Relaxed surfaces of Gd3Bi2O8 (Cm)

Miller indices refer to the conventional cell with roughly a = 13.2 Å, b = 3.8 Å, c = 9.6 Å, beta = 120.0°. A slab's termination, or an adsorbate's site, needn't be the most stable one. Unless it was free, the lattice is the bulk crystal's, which may come from another functional.

A (20-1) slab with O added as an adsorbate (8 Bi, 12 Gd and 33 O atoms), relaxed in RPBE with the first 34 atoms held:
53
Lattice="7.6164 0 0 -1.9045 8.5791 0 0 0 27.3506" pbc="T T F"
O 1.894 2.212 6.457
O 5.702 2.212 6.457
Bi -0.009 1.122 6.989
Bi 3.799 1.122 6.989
O -0.005 5.433 7.575
O 3.804 5.433 7.575
Gd 1.902 4.233 7.731
Gd 5.71 4.233 7.731
O -0.012 2.571 8.572
O 3.796 2.571 8.572
O 1.899 8.158 8.788
O 5.707 8.158 8.788
Gd -0.003 6.86 9.517
Gd 3.805 6.86 9.517
O 1.897 5.283 9.731
O 5.705 5.283 9.731
Gd -0.006 1.308 10.51
Gd 3.802 1.308 10.51
O 1.899 0.278 10.825
O 5.707 0.278 10.825
O -0.005 3.29 11.856
O 3.803 3.29 11.856
Bi 1.898 4.722 11.881
Bi 5.706 4.722 11.881
O -0.004 6.095 11.874
O 3.804 6.095 11.874
O -0.004 0.706 12.97
O 3.804 0.706 12.97
Bi -0.005 8.181 13.421
Bi 3.804 8.181 13.421
O 1.901 4.145 14.055
O 5.71 4.145 14.055
Gd -0.006 2.665 14.32
Gd 3.802 2.665 14.32
O 5.691 1.296 15.045
O 1.914 1.293 15.063
O 3.773 6.744 15.346
O -0.032 6.711 15.355
Gd 5.678 5.612 16.049
Gd 1.89 5.547 16.141
O -0.017 3.835 16.389
O 3.842 3.953 16.376
Gd -0.013 8.529 16.943
Gd 5.63 0.021 16.974
O 1.87 7.512 17.315
O 5.656 7.661 17.279
O 5.33 1.914 18.241
O 2.01 1.831 18.282
Bi 3.662 3.237 18.364
Bi 0.162 3.267 18.433
O 1.863 4.619 18.403
O 6.071 5.045 18.429
O 4.924 4.98 19.185

A (20-1) slab with O added as an adsorbate (8 Bi, 12 Gd and 33 O atoms, net moment 1.2 μB), relaxed in RPBE with the first 36 atoms held:
53
Lattice="7.6164 0 0 -1.9045 8.5791 0 0 0 27.3506" pbc="T T F"
Bi -0.181 3.417 6.468
Bi 3.627 3.417 6.468
O 1.941 4.745 6.482
O 5.749 4.745 6.482
O 2.165 1.856 6.56
O 5.974 1.856 6.56
O 1.915 7.591 7.53
O 5.723 7.591 7.53
Gd 1.921 0.018 7.842
Gd 5.729 0.018 7.842
O -0.011 3.921 8.543
O 3.797 3.921 8.543
Gd 1.899 5.591 8.702
Gd 5.707 5.591 8.702
O -0.004 6.775 9.497
O 3.804 6.775 9.497
O 1.901 1.3 9.77
O 5.709 1.3 9.77
Gd -0.006 2.665 10.531
Gd 3.802 2.665 10.531
O 1.901 4.145 10.796
O 5.71 4.145 10.796
Bi -0.005 8.181 11.43
Bi 3.804 8.181 11.43
O -0.004 0.706 11.881
O 3.804 0.706 11.881
O -0.005 3.29 12.994
O 3.803 3.29 12.994
Bi 1.898 4.722 12.97
Bi 5.706 4.722 12.97
O -0.004 6.095 12.977
O 3.804 6.095 12.977
O 1.899 0.278 14.025
O 5.707 0.278 14.025
Gd -0.006 1.308 14.341
Gd 3.802 1.308 14.341
O 1.871 5.345 15.105
O 5.733 5.352 15.107
Gd -0.004 6.916 15.321
Gd 3.804 6.819 15.45
O 1.891 8.158 16.082
O 5.715 8.184 16.113
O -0.001 2.596 16.283
O 3.799 2.564 16.31
Gd 1.929 4.138 17.13
Gd 5.682 4.141 17.13
O 3.804 5.372 17.297
O -0.003 5.619 17.288
Bi 3.801 1.048 17.891
Bi -0.002 1.124 17.883
O 1.937 2.148 18.386
O 5.671 2.143 18.378
O -0.004 4.734 18.457

A (20-1) slab with O added as an adsorbate (8 Bi, 12 Gd and 33 O atoms), relaxed in RPBE with the first 34 atoms held:
53
Lattice="7.6164 0 0 -1.9045 8.5791 0 0 0 27.3506" pbc="T T F"
O 1.894 2.212 6.457
O 5.702 2.212 6.457
Bi -0.009 1.122 6.989
Bi 3.799 1.122 6.989
O -0.005 5.433 7.575
O 3.804 5.433 7.575
Gd 1.902 4.233 7.731
Gd 5.71 4.233 7.731
O -0.012 2.571 8.572
O 3.796 2.571 8.572
O 1.899 8.158 8.788
O 5.707 8.158 8.788
Gd -0.003 6.86 9.517
Gd 3.805 6.86 9.517
O 1.897 5.283 9.731
O 5.705 5.283 9.731
Gd -0.006 1.308 10.51
Gd 3.802 1.308 10.51
O 1.899 0.278 10.825
O 5.707 0.278 10.825
O -0.005 3.29 11.856
O 3.803 3.29 11.856
Bi 1.898 4.722 11.881
Bi 5.706 4.722 11.881
O -0.004 6.095 11.874
O 3.804 6.095 11.874
O -0.004 0.706 12.97
O 3.804 0.706 12.97
Bi -0.005 8.181 13.421
Bi 3.804 8.181 13.421
O 1.901 4.145 14.055
O 5.71 4.145 14.055
Gd -0.006 2.665 14.32
Gd 3.802 2.665 14.32
O 1.865 1.271 15.011
O 5.688 1.337 15.054
O 3.666 6.85 15.423
O 0.037 6.767 15.476
Gd 1.921 5.405 16.004
Gd 5.6 5.715 16.128
O 0.242 3.748 16.405
O 3.869 4.038 16.368
Gd -0.027 8.558 16.891
Gd 5.547 0.207 17.029
O 5.595 7.839 17.287
O 3.416 1.393 17.607
O 1.879 7.264 17.648
O 5.986 2.048 18.33
O 5.916 4.895 18.257
Bi 4.093 3.244 18.385
Bi -0.106 3.577 18.496
O 1.947 5.117 18.475
O 1.952 6.486 18.895

A (20-1) slab with CO added as an adsorbate (8 Bi, 1 C, 12 Gd and 33 O atoms), relaxed in RPBE with the first 34 atoms held:
54
Lattice="7.6164 0 0 -1.9045 8.5791 0 0 0 27.3506" pbc="T T F"
O 1.894 2.212 6.457
O 5.702 2.212 6.457
Bi -0.009 1.122 6.989
Bi 3.799 1.122 6.989
O -0.005 5.433 7.575
O 3.804 5.433 7.575
Gd 1.902 4.233 7.731
Gd 5.71 4.233 7.731
O -0.012 2.571 8.572
O 3.796 2.571 8.572
O 1.899 8.158 8.788
O 5.707 8.158 8.788
Gd -0.003 6.86 9.517
Gd 3.805 6.86 9.517
O 1.897 5.283 9.731
O 5.705 5.283 9.731
Gd -0.006 1.308 10.51
Gd 3.802 1.308 10.51
O 1.899 0.278 10.825
O 5.707 0.278 10.825
O -0.005 3.29 11.856
O 3.803 3.29 11.856
Bi 1.898 4.722 11.881
Bi 5.706 4.722 11.881
O -0.004 6.095 11.874
O 3.804 6.095 11.874
O -0.004 0.706 12.97
O 3.804 0.706 12.97
Bi -0.005 8.181 13.421
Bi 3.804 8.181 13.421
O 1.901 4.145 14.055
O 5.71 4.145 14.055
Gd -0.006 2.665 14.32
Gd 3.802 2.665 14.32
O 5.718 1.308 15.036
O 1.897 1.304 15.065
O -0.125 6.823 15.441
O 3.913 6.815 15.412
Gd 5.692 5.463 15.945
Gd 1.913 5.604 16.114
O -0.079 3.852 16.335
O 3.812 3.979 16.379
Gd 1.932 0.084 16.979
Gd 5.679 0.13 16.997
O 1.9 7.741 17.198
O 5.712 7.586 17.81
O 5.269 1.916 18.133
O 1.944 2.039 18.183
O 1.729 4.957 18.238
O 5.785 5.393 18.335
Bi 0.261 3.49 18.429
Bi 3.754 3.36 18.471
C 5.775 6.624 18.833
O 5.818 6.945 20.008

A (20-1) slab with CO added as an adsorbate (8 Bi, 1 C, 12 Gd and 33 O atoms), relaxed in RPBE with the first 34 atoms held:
54
Lattice="7.6164 0 0 -1.9045 8.5791 0 0 0 27.3506" pbc="T T F"
O 1.894 2.212 6.457
O 5.702 2.212 6.457
Bi -0.009 1.122 6.989
Bi 3.799 1.122 6.989
O -0.005 5.433 7.575
O 3.804 5.433 7.575
Gd 1.902 4.233 7.731
Gd 5.71 4.233 7.731
O -0.012 2.571 8.572
O 3.796 2.571 8.572
O 1.899 8.158 8.788
O 5.707 8.158 8.788
Gd -0.003 6.86 9.517
Gd 3.805 6.86 9.517
O 1.897 5.283 9.731
O 5.705 5.283 9.731
Gd -0.006 1.308 10.51
Gd 3.802 1.308 10.51
O 1.899 0.278 10.825
O 5.707 0.278 10.825
O -0.005 3.29 11.856
O 3.803 3.29 11.856
Bi 1.898 4.722 11.881
Bi 5.706 4.722 11.881
O -0.004 6.095 11.874
O 3.804 6.095 11.874
O -0.004 0.706 12.97
O 3.804 0.706 12.97
Bi -0.005 8.181 13.421
Bi 3.804 8.181 13.421
O 1.901 4.145 14.055
O 5.71 4.145 14.055
Gd -0.006 2.665 14.32
Gd 3.802 2.665 14.32
O 1.919 1.344 15.008
O 5.684 1.323 15.012
O 0.154 6.93 15.466
O 3.684 6.867 15.483
Gd 1.895 5.482 15.934
Gd 5.727 5.56 16.09
O -0.014 4.141 16.261
O 3.81 3.822 16.401
Gd 1.676 0.16 16.961
Gd 5.935 0.15 16.966
O 5.713 7.439 17.306
O -0.012 1.607 17.352
O 1.898 8.213 18.001
O 1.919 4.951 18.176
Bi 0.022 3.554 18.328
O 5.729 4.716 18.266
Bi 3.763 3.836 18.554
C 3.807 0.778 18.673
O 2.667 1.349 18.901
O 4.941 1.333 18.928

A (20-1) slab (8 Bi, 12 Gd and 32 O atoms), relaxed in RPBE with the first 34 atoms held:
52
Lattice="7.6164 0 0 -1.9045 8.5791 0 0 0 27.3506" pbc="T T F"
O 1.894 2.212 6.457
O 5.702 2.212 6.457
Bi -0.009 1.122 6.989
Bi 3.799 1.122 6.989
O -0.005 5.433 7.575
O 3.804 5.433 7.575
Gd 1.902 4.233 7.731
Gd 5.71 4.233 7.731
O -0.012 2.571 8.572
O 3.796 2.571 8.572
O 1.899 8.158 8.788
O 5.707 8.158 8.788
Gd -0.003 6.86 9.517
Gd 3.805 6.86 9.517
O 1.897 5.283 9.731
O 5.705 5.283 9.731
Gd -0.006 1.308 10.51
Gd 3.802 1.308 10.51
O 1.899 0.278 10.825
O 5.707 0.278 10.825
O -0.005 3.29 11.856
O 3.803 3.29 11.856
Bi 1.898 4.722 11.881
Bi 5.706 4.722 11.881
O -0.004 6.095 11.874
O 3.804 6.095 11.874
O -0.004 0.706 12.97
O 3.804 0.706 12.97
Bi -0.005 8.181 13.421
Bi 3.804 8.181 13.421
O 1.901 4.145 14.055
O 5.71 4.145 14.055
Gd -0.006 2.665 14.32
Gd 3.802 2.665 14.32
O 1.89 1.298 15.066
O 5.717 1.298 15.089
O -0.037 6.744 15.382
O 3.816 6.758 15.405
Gd 1.895 5.595 16.072
O 3.743 3.91 16.239
Gd 5.689 5.599 16.189
O 0.074 3.94 16.502
Gd 1.911 0 16.966
Gd 3.752 8.562 16.997
O 1.862 7.515 17.309
O 5.713 7.652 17.376
Bi 3.846 3.355 18.238
O 2.015 1.986 18.292
O 5.103 1.738 18.35
O 5.363 4.744 18.412
Bi 0.374 3.432 18.534
O 2.127 4.708 18.522
